Relaxed structures: Mg on Ga2AsSb(001)

The contact is strained to fit the semiconductor's face, in one or more orientations, and the learned potential PET-MAD chose the terminations. DFT then relaxed each cell, with the semiconductor's middle held.

A periodic cell with two interfaces (As15Ga22Mg32Sb12), relaxed in r2SCAN:
81
Lattice="4.1757 4.1757 0 -8.3514 4.1757 0 4.1319 -0.6591 37.4797" pbc="T T T"
As -6.264 4.176 0
As -2.088 4.176 0
As 2.088 4.176 0
Ga -2.088 2.088 1.374
Ga 2.088 2.088 1.374
Ga -2.088 6.264 1.374
Sb 0 2.088 2.953
Sb -4.176 6.264 2.953
Sb 0 6.264 2.953
Ga -4.176 4.176 4.532
Ga 0 4.176 4.532
Ga 4.176 4.176 4.532
As -6.264 4.176 5.905
As -2.088 4.176 5.905
As 2.088 4.176 5.905
Ga -2.096 2.111 7.285
Ga 2.06 2.071 7.268
Ga -2.052 6.256 7.292
Sb -4.193 6.3 8.877
Sb -0.007 2.124 8.966
Sb 0.037 6.178 8.964
Ga -4.179 4.185 10.525
Ga 3.519 4.182 10.586
Ga 0.796 4.211 10.725
Mg -2.261 6.663 11.134
Mg -1.773 2.967 11.235
Mg 1.916 1.521 11.261
Mg -4.021 4.225 13.233
Mg 4.141 4.057 13.271
Mg -0.06 4.511 13.395
As -2.055 6.329 13.711
As -1.991 2.043 13.762
As 2.181 2.074 13.866
Mg -5.948 4.102 15.612
Mg 0.06 1.971 15.653
Mg 2.044 4.168 15.728
Mg -3.913 6.219 15.662
Mg -2.968 3.171 15.973
Mg 2.184 2.158 18.048
Mg -0.396 3.874 17.977
Mg 4.5 4.035 18.156
Mg -1.044 6.867 18.229
Mg -3.297 4.994 18.372
Mg 1.906 5.765 18.486
Mg 2.691 0.505 20.485
Mg 2.29 3.735 20.723
Mg -0.056 1.909 20.788
Mg -0.448 5.249 20.81
Mg 5.055 2.388 20.947
Mg -2.751 3.452 20.925
Mg -0.834 7.323 23.012
Mg 2.54 1.802 23.189
Mg 4.392 4.151 23.327
Mg -0.071 3.599 23.358
Mg 1.852 5.913 23.36
Mg -2.778 5.246 23.694
As 2.151 3.763 24.85
As 6.147 3.311 25.317
As -1.861 3.519 25.421
Mg -4.146 3.5 26.566
Mg 0.37 3.349 26.691
Mg 3.965 3.816 26.688
Ga -2.038 5.551 27.147
Sb 3.775 1.454 28.473
Sb 0.402 5.602 28.554
Sb 0.595 1.426 28.745
Ga -4.219 3.519 30.175
Ga -0.058 3.53 30.197
Ga 4.139 3.492 30.217
As -2.132 3.517 31.574
As 2.044 3.517 31.574
As 6.22 3.517 31.574
Ga 2.044 1.429 32.948
Ga -2.132 5.604 32.948
Ga 2.044 5.604 32.948
Sb -0.044 1.429 34.527
Sb 4.132 1.429 34.527
Sb -0.044 5.604 34.527
Ga -4.22 3.517 36.106
Ga -0.044 3.517 36.106
Ga 4.132 3.517 36.106

A periodic cell with two interfaces (As32Ga47Mg67Sb24), relaxed in r2SCAN:
170
Lattice="4.1757 8.3514 0 -8.3514 8.3514 0 1.1138 -3.0347 39.3728" pbc="T T T"
As -2.088 4.176 0
As 2.088 4.176 0
As -6.264 8.351 0
As -2.088 8.351 0
As 2.088 8.351 0
As -2.088 12.527 0
Ga -2.088 2.088 1.374
Ga -6.264 6.264 1.374
Ga -2.088 6.264 1.374
Ga 2.088 6.264 1.374
Ga -6.264 10.439 1.374
Ga -2.088 10.439 1.374
Sb 0 2.088 2.953
Sb -4.176 6.264 2.953
Sb 0 6.264 2.953
Sb -4.176 10.439 2.953
Sb 0 10.439 2.953
Sb -4.176 14.615 2.953
Ga 0 0 4.532
Ga -4.176 4.176 4.532
Ga 0 4.176 4.532
Ga -4.176 8.351 4.532
Ga 0 8.351 4.532
Ga -4.176 12.527 4.532
As -2.088 4.176 5.905
As 2.088 4.176 5.905
As -6.264 8.351 5.905
As -2.088 8.351 5.905
As 2.088 8.351 5.905
As -2.088 12.527 5.905
Ga -2.1 2.102 7.268
Ga -2.112 6.239 7.277
Ga -6.26 6.293 7.266
Ga 2.102 6.253 7.284
Ga -2.08 10.41 7.259
Ga -6.278 10.456 7.299
Sb -0.006 10.378 8.847
Sb -0.041 2.134 8.882
Sb -4.174 6.326 8.872
Sb -0.009 6.272 8.873
Sb -4.16 10.377 8.874
Sb -4.153 14.639 8.872
Ga -3.272 12.526 10.172
Ga -0.725 12.517 10.163
Ga 0.615 4.219 10.414
Ga 0.045 0.033 10.468
Ga 0.061 8.345 10.525
Mg -4.083 8.319 10.812
Mg -5.789 10.96 11.295
Mg -2.018 5.737 11.436
As 2.161 8.304 11.839
As -6.416 8.516 12.068
As -1.817 8.258 12.165
Mg 2.185 5.669 12.31
Mg -1.981 2.518 12.51
Mg -6.296 5.928 12.481
Mg -1.763 10.826 12.496
As -4.025 4.358 12.597
As -4.043 12.368 12.725
As -0.225 4.508 13.023
Mg 2.318 8.397 14.699
Mg -6.989 8.387 14.763
Mg -0.861 8.464 14.809
Mg -2.109 5.57 14.962
Mg -3.908 8.44 15.035
Mg -5.596 11.164 15.077
Mg 0.5 11.168 15.102
Mg -4.19 13.99 15.064
Mg -0.365 2.769 15.15
Mg 1.012 5.633 15.217
Mg -5.217 5.648 15.287
Mg -2.551 11.223 15.331
Mg -2.383 7.417 17.529
Mg 0.718 7.516 17.537
Mg 3.864 7.477 17.508
Mg 1.131 1.849 17.642
Mg -1.997 1.86 17.591
Mg -0.614 4.633 17.645
Mg 2.553 4.616 17.609
Mg -3.729 4.615 17.652
Mg -5.543 7.497 17.656
Mg -4.097 10.192 17.675
Mg -0.969 10.158 17.688
Mg -2.707 13.018 17.699
Mg -3.496 2.8 20.124
Mg 2.772 2.854 20.148
Mg -5.271 5.678 20.136
Mg 0.982 5.685 20.086
Mg 4.114 5.69 20.133
Mg 2.427 8.418 20.114
Mg -2.086 5.655 20.181
Mg -3.858 8.384 20.191
Mg -0.764 8.449 20.197
Mg -2.432 11.192 20.212
Mg 1.373 0.074 20.255
Mg -0.363 2.922 20.268
Mg -3.701 4.627 22.457
Mg 2.485 4.7 22.508
Mg -1.915 1.792 22.641
Mg 0.776 7.455 22.596
Mg -2.735 13.063 22.633
Mg -4.173 10.138 22.718
Mg 1.148 1.932 22.785
Mg -2.329 7.402 22.783
Mg 3.981 7.431 22.824
Mg -5.385 7.314 22.945
Mg -0.947 10.3 22.934
Mg -0.612 4.653 23.194
As -2.876 3.249 24.65
As -2.901 11.383 24.692
Mg 2.116 6.233 25.028
As -0.517 6.84 24.986
Mg 2.651 3.205 25.163
Mg -3.86 5.741 25.209
Mg 1.705 0.308 25.306
Mg -2.773 8.771 25.628
Mg -3.177 14.009 25.576
Mg -0.534 2.525 25.74
Mg 0.83 9.17 25.784
As -0.819 -0.158 26.387
Mg 0.175 5.4 27.284
Mg -3.051 11.343 27.296
As 3.029 4.91 27.4
As -5.177 5.318 27.504
As -5.116 9.356 27.475
As -1.015 9.604 27.564
Mg 0.67 1.053 28.255
Mg -2.623 5.309 28.31
Ga -0.891 3.173 28.582
Ga 3.129 7.057 28.699
Ga -1.035 7.467 28.75
Ga 3.067 3.028 29.046
Ga -5.134 7.341 28.959
Ga -0.839 11.58 29.015
Sb 1.03 -0.965 30.444
Sb 1.078 7.402 30.385
Sb -2.866 3.177 30.488
Sb -3.049 11.581 30.517
Sb 0.964 3.295 30.55
Sb -3.031 7.423 30.559
Ga 1.093 1.152 32.078
Ga -3.047 5.293 32.088
Ga 1.124 5.398 32.097
Ga 1.134 9.424 32.077
Ga -3.064 9.51 32.129
Ga -3.08 13.67 32.108
As -0.974 1.141 33.467
As -5.15 5.317 33.467
As -0.974 5.317 33.467
As 3.202 5.317 33.467
As -5.15 9.492 33.467
As -0.974 9.492 33.467
Ga -0.974 3.229 34.841
Ga 3.202 3.229 34.841
Ga -5.15 7.405 34.841
Ga -0.974 7.405 34.841
Ga 3.202 7.405 34.841
Ga -0.974 11.58 34.841
Sb 1.114 -0.947 36.42
Sb -3.062 3.229 36.42
Sb 1.114 3.229 36.42
Sb -3.062 7.405 36.42
Sb 1.114 7.405 36.42
Sb -3.062 11.58 36.42
Ga 1.114 1.141 37.999
Ga -3.062 5.317 37.999
Ga 1.114 5.317 37.999
Ga -3.062 9.492 37.999
Ga 1.114 9.492 37.999
Ga -3.062 13.668 37.999

A periodic cell with two interfaces (As32Ga48Mg64Sb24), relaxed in r2SCAN:
168
Lattice="4.1757 4.1757 0 -12.5272 12.5271 0 3.6655 -3.0359 38.5621" pbc="T T T"
As -2.088 4.176 0
As 2.088 4.176 0
As -6.264 8.351 0
As -2.088 8.351 0
As -10.439 12.527 0
As -6.264 12.527 0
Ga 2.088 2.088 1.374
Ga -2.088 6.264 1.374
Ga 2.088 6.264 1.374
Ga -6.264 10.439 1.374
Ga -2.088 10.439 1.374
Ga -6.264 14.615 1.374
Sb 0 2.088 2.953
Sb -4.176 6.264 2.953
Sb 0 6.264 2.953
Sb -8.351 10.439 2.953
Sb -4.176 10.439 2.953
Sb -8.351 14.615 2.953
Ga 0 4.176 4.532
Ga 4.176 4.176 4.532
Ga -4.176 8.351 4.532
Ga 0 8.351 4.532
Ga -8.351 12.527 4.532
Ga -4.176 12.527 4.532
As -2.088 4.176 5.905
As 2.088 4.176 5.905
As -6.264 8.351 5.905
As -2.088 8.351 5.905
As -10.439 12.527 5.905
As -6.264 12.527 5.905
Ga 2.129 2.077 7.221
Ga -2.114 6.304 7.343
Ga 2.064 6.285 7.264
Ga -2.101 10.382 7.342
Ga -6.278 10.451 7.273
Ga -6.259 14.623 7.263
Sb 0.053 2.158 8.753
Sb -8.35 14.482 8.828
Sb 0.044 6.389 8.927
Sb -8.367 10.455 8.858
Sb -4.216 6.353 9.009
Sb -4.254 10.378 8.984
Ga 4.274 4.197 10.206
Ga 0.306 4.224 10.357
Ga -5.479 8.316 10.369
Ga -8.033 8.383 10.5
Ga -3.755 4.271 10.613
Ga -7.944 12.409 10.613
Mg -2.79 9.921 11.722
As -10.506 12.366 11.753
As -1.559 4.194 11.906
As 2.322 4.291 11.855
Mg 3.508 1.973 11.985
Mg -5.885 10.939 11.973
Mg -5.869 13.961 12.333
Mg -2.685 6.502 12.74
Mg 0.18 1.861 12.846
As -4.689 8.336 12.765
As -0.829 8.454 12.823
Mg 1.129 6.511 13.144
Mg -7.442 8.493 13.229
As -8.038 13.93 14.312
Mg -5.677 6.418 14.433
Mg 1.769 -0.426 14.459
Mg 2.558 3.603 14.614
Mg -0.615 4.338 14.572
Mg -4.521 10.222 14.642
Mg -7.66 11.188 14.704
Mg -3.39 4.874 15.261
Mg -5.696 13.429 15.495
Mg -1.691 7.305 15.602
Mg 0.199 1.723 16.043
Mg 1.263 6.275 16.171
Mg -7.048 8.306 16.475
Mg 3.293 1.009 16.628
As -4.346 7.161 16.733
Mg -2.808 9.609 17.307
Mg -5.688 10.867 17.332
Mg 5.117 3.334 17.616
Mg 1.965 3.754 17.706
Mg -1.05 4.197 17.763
Mg -8.714 10.755 17.905
Mg -4.161 4.823 18.086
Mg -2.149 7.009 18.767
Mg -6.867 13.125 18.812
Mg 0.919 6.361 19.165
Mg -5.094 8.274 19.157
Mg -0.243 1.268 19.395
Mg -3.953 11.892 19.503
Mg 2.93 1.585 19.566
Mg -6.992 10.592 20.472
Mg 2.083 -1.271 20.649
Mg -1.647 9.473 20.613
Mg 0.685 3.895 20.673
Mg -2.346 4.64 20.703
Mg -3.485 7.252 21.452
Mg 3.431 3.417 21.965
Mg -0.52 6.799 21.995
Mg -4.297 10.11 22.019
Mg -1.67 2.085 22.11
Mg -6.326 7.916 22.061
Mg 4.3 0.544 22.243
Mg 1.305 1.359 22.154
Mg -5.196 13.032 22.295
As -4.047 5.117 22.823
Mg -6.949 10.6 23.499
Mg 0.109 4.136 23.705
Mg 1.729 -1.155 23.921
Mg -2.194 8.889 23.933
As -5.013 8.936 24.385
As -1.21 6.38 24.614
Mg -0.523 0.928 24.682
Mg -3.385 11.669 24.695
Mg 2.819 1.863 24.807
Mg -2.912 3.352 24.782
As -8.961 9.713 24.908
Mg -3.905 6.619 25.063
Mg -7.185 12.851 25.406
As 1.51 3.879 25.945
As -2.203 10.051 26.576
As 1.395 0.345 26.663
Mg -0.598 5.301 26.916
Mg -5.048 9.953 26.929
Mg -8.062 10.115 27.257
Mg 3.067 5.106 27.628
Ga -2.626 7.703 27.613
Ga -2.566 3.226 27.73
Mg -4.061 5.473 27.847
Ga 1.598 2.444 28.018
Ga -6.701 12.386 28.038
Ga -6.581 7.925 28.147
Ga 5.755 2.486 28.16
Sb -0.549 7.366 29.497
Sb -0.516 3.237 29.568
Sb -4.625 11.639 29.622
Sb 3.71 -0.916 29.675
Sb 3.661 3.108 29.684
Sb -4.524 7.536 29.779
Ga -0.526 1.154 31.243
Ga -4.699 5.299 31.238
Ga 3.639 1.106 31.35
Ga -0.505 5.31 31.259
Ga -8.824 9.525 31.276
Ga -4.682 9.602 31.34
As 1.578 1.14 32.657
As 5.753 1.14 32.657
As -2.598 5.316 32.657
As 1.578 5.316 32.657
As -6.774 9.491 32.657
As -2.598 9.491 32.657
Ga 1.578 -0.948 34.031
Ga -2.598 3.228 34.031
Ga 1.578 3.228 34.031
Ga -6.774 7.403 34.031
Ga -2.598 7.403 34.031
Ga -6.774 11.579 34.031
Sb 3.665 -0.948 35.61
Sb -0.51 3.228 35.61
Sb 3.665 3.228 35.61
Sb -4.686 7.403 35.61
Sb -0.51 7.403 35.61
Sb -4.686 11.579 35.61
Ga -0.51 1.14 37.188
Ga 3.665 1.14 37.188
Ga -4.686 5.315 37.188
Ga -0.51 5.316 37.188
Ga -8.862 9.491 37.188
Ga -4.686 9.491 37.188

A periodic cell with two interfaces (As25Ga39Mg54Sb22), relaxed in r2SCAN:
140
Lattice="4.1757 4.1757 0 -12.5272 8.3514 0 4.6874 -0.976 38.9033" pbc="T T T"
As -6.264 4.176 0
As -2.088 4.176 0
As 2.088 4.176 0
As -10.439 8.351 0
As -6.264 8.351 0
Ga -2.088 2.088 1.374
Ga 2.088 2.088 1.374
Ga -6.264 6.264 1.374
Ga -2.088 6.264 1.374
Ga -6.264 10.439 1.374
Sb 0 2.088 2.953
Sb -8.351 6.264 2.953
Sb -4.176 6.264 2.953
Sb 0 6.264 2.953
Sb -8.351 10.439 2.953
Ga -4.176 4.176 4.532
Ga 0 4.176 4.532
Ga 4.176 4.176 4.532
Ga -8.351 8.351 4.532
Ga -4.176 8.351 4.532
As -2.088 4.176 5.905
As 2.088 4.176 5.905
As -10.439 8.351 5.905
As -6.264 8.351 5.905
As -2.088 8.351 5.905
Ga -2.06 2.086 7.294
Ga 2.126 2.096 7.282
Ga -6.307 6.259 7.267
Ga -2.115 6.264 7.265
Ga -6.262 10.444 7.282
Sb -4.218 6.244 8.847
Sb -0.024 6.219 8.836
Sb 0.056 2.145 8.872
Sb -8.362 6.288 8.885
Sb -8.315 10.413 8.893
Ga 4.359 4.196 10.399
Ga -4.279 8.365 10.443
Ga -4.149 4.127 10.462
Ga -8.274 8.342 10.527
Ga 0.025 4.16 10.602
Mg -2.135 5.773 11.33
As 2.272 4.393 11.781
As -2.139 8.38 11.788
Mg -2.16 2.832 11.945
As -10.341 8.421 11.931
As -6.228 8.343 12.06
Mg 2.397 2.19 13.441
Mg 0.111 4.144 13.571
Mg -5.678 6.151 13.627
Mg -6.774 10.606 13.564
Mg -0.841 7.165 13.781
Mg 3.862 4.941 13.897
Mg -8.253 7.953 13.94
Mg -4.095 8.737 13.963
Sb -2.735 4.859 14.09
As -1.861 8.295 15.881
Sb 1.67 5.071 15.969
Mg 3.704 2.527 16.149
Mg 2.201 -0.111 16.267
Mg 0.308 2.478 16.277
Mg -7.48 6.329 16.411
Mg -4.177 6.789 16.396
Mg -6.232 9.137 16.418
Mg -3.403 3.614 16.555
Mg -1.229 5.55 16.587
Mg 3.126 4.59 18.539
Mg -1.92 7.953 18.566
Mg 1.745 1.811 18.928
Mg 5.528 2.833 18.865
Mg -8.347 8.439 18.878
Mg -0.872 3.469 19.006
Mg 0.559 6.197 19.028
Mg -4.458 9.529 19.007
Mg -3.288 5.237 19.099
Mg -5.81 6.864 19.078
Mg 3.72 2.571 21.247
Mg 1.211 4.169 21.229
Mg -1.333 5.811 21.318
Mg -1.118 8.87 21.442
Mg -6.387 9.255 21.353
Mg -0.183 1.447 21.505
Mg 2.371 -0.171 21.612
Mg -3.945 7.548 21.618
Mg -2.689 3.092 21.68
Mg -7.67 6.517 21.656
Mg -3.247 5.381 23.623
Mg 1.934 2.224 23.716
Mg -0.665 3.845 23.925
Mg 2.059 5.306 24.094
Mg -0.618 6.963 24.109
Mg -8.084 8.888 24.113
Mg -5.242 10.374 24.101
Mg 4.679 3.704 24.206
Mg -5.988 6.418 24.18
Mg -3.38 8.108 24.965
As -5.936 8.549 25.854
As 2.623 -0.054 26.321
Mg 0.506 1.828 26.399
Mg -3.943 4.72 26.421
Mg 0.336 5.314 26.608
Mg -7.707 6.724 26.79
As 2.69 3.508 26.918
Mg 5.246 2.148 27.11
As -1.689 3.286 27.052
As -1.876 7.223 27.121
Mg -4.567 7.585 27.878
Ga -1.657 9.416 28.444
Ga 2.677 1.395 28.472
Ga 2.624 5.401 28.562
Ga -1.69 5.235 28.686
Sb 4.932 1.139 29.86
Sb -3.859 9.466 29.921
Sb 0.51 5.303 30.112
Sb 4.749 5.296 30.068
Sb -3.791 5.256 30.193
Ga -7.855 7.409 31.537
Ga 4.694 3.12 31.585
Ga -3.658 7.46 31.626
Ga 0.52 3.185 31.653
Ga 0.511 7.356 31.71
As -1.576 3.2 32.998
As 2.599 3.2 32.998
As 6.775 3.2 32.998
As -5.752 7.375 32.998
As -1.576 7.375 32.998
Ga 2.599 1.112 34.372
Ga -1.576 5.288 34.372
Ga 2.599 5.288 34.372
Ga -5.752 9.463 34.372
Ga -1.576 9.463 34.372
Sb 4.687 1.112 35.951
Sb -3.664 5.288 35.951
Sb 0.512 5.288 35.951
Sb 4.687 5.288 35.951
Sb -3.664 9.463 35.951
Ga 0.512 3.2 37.529
Ga 4.687 3.2 37.529
Ga -7.84 7.375 37.529
Ga -3.664 7.375 37.529
Ga 0.512 7.375 37.529
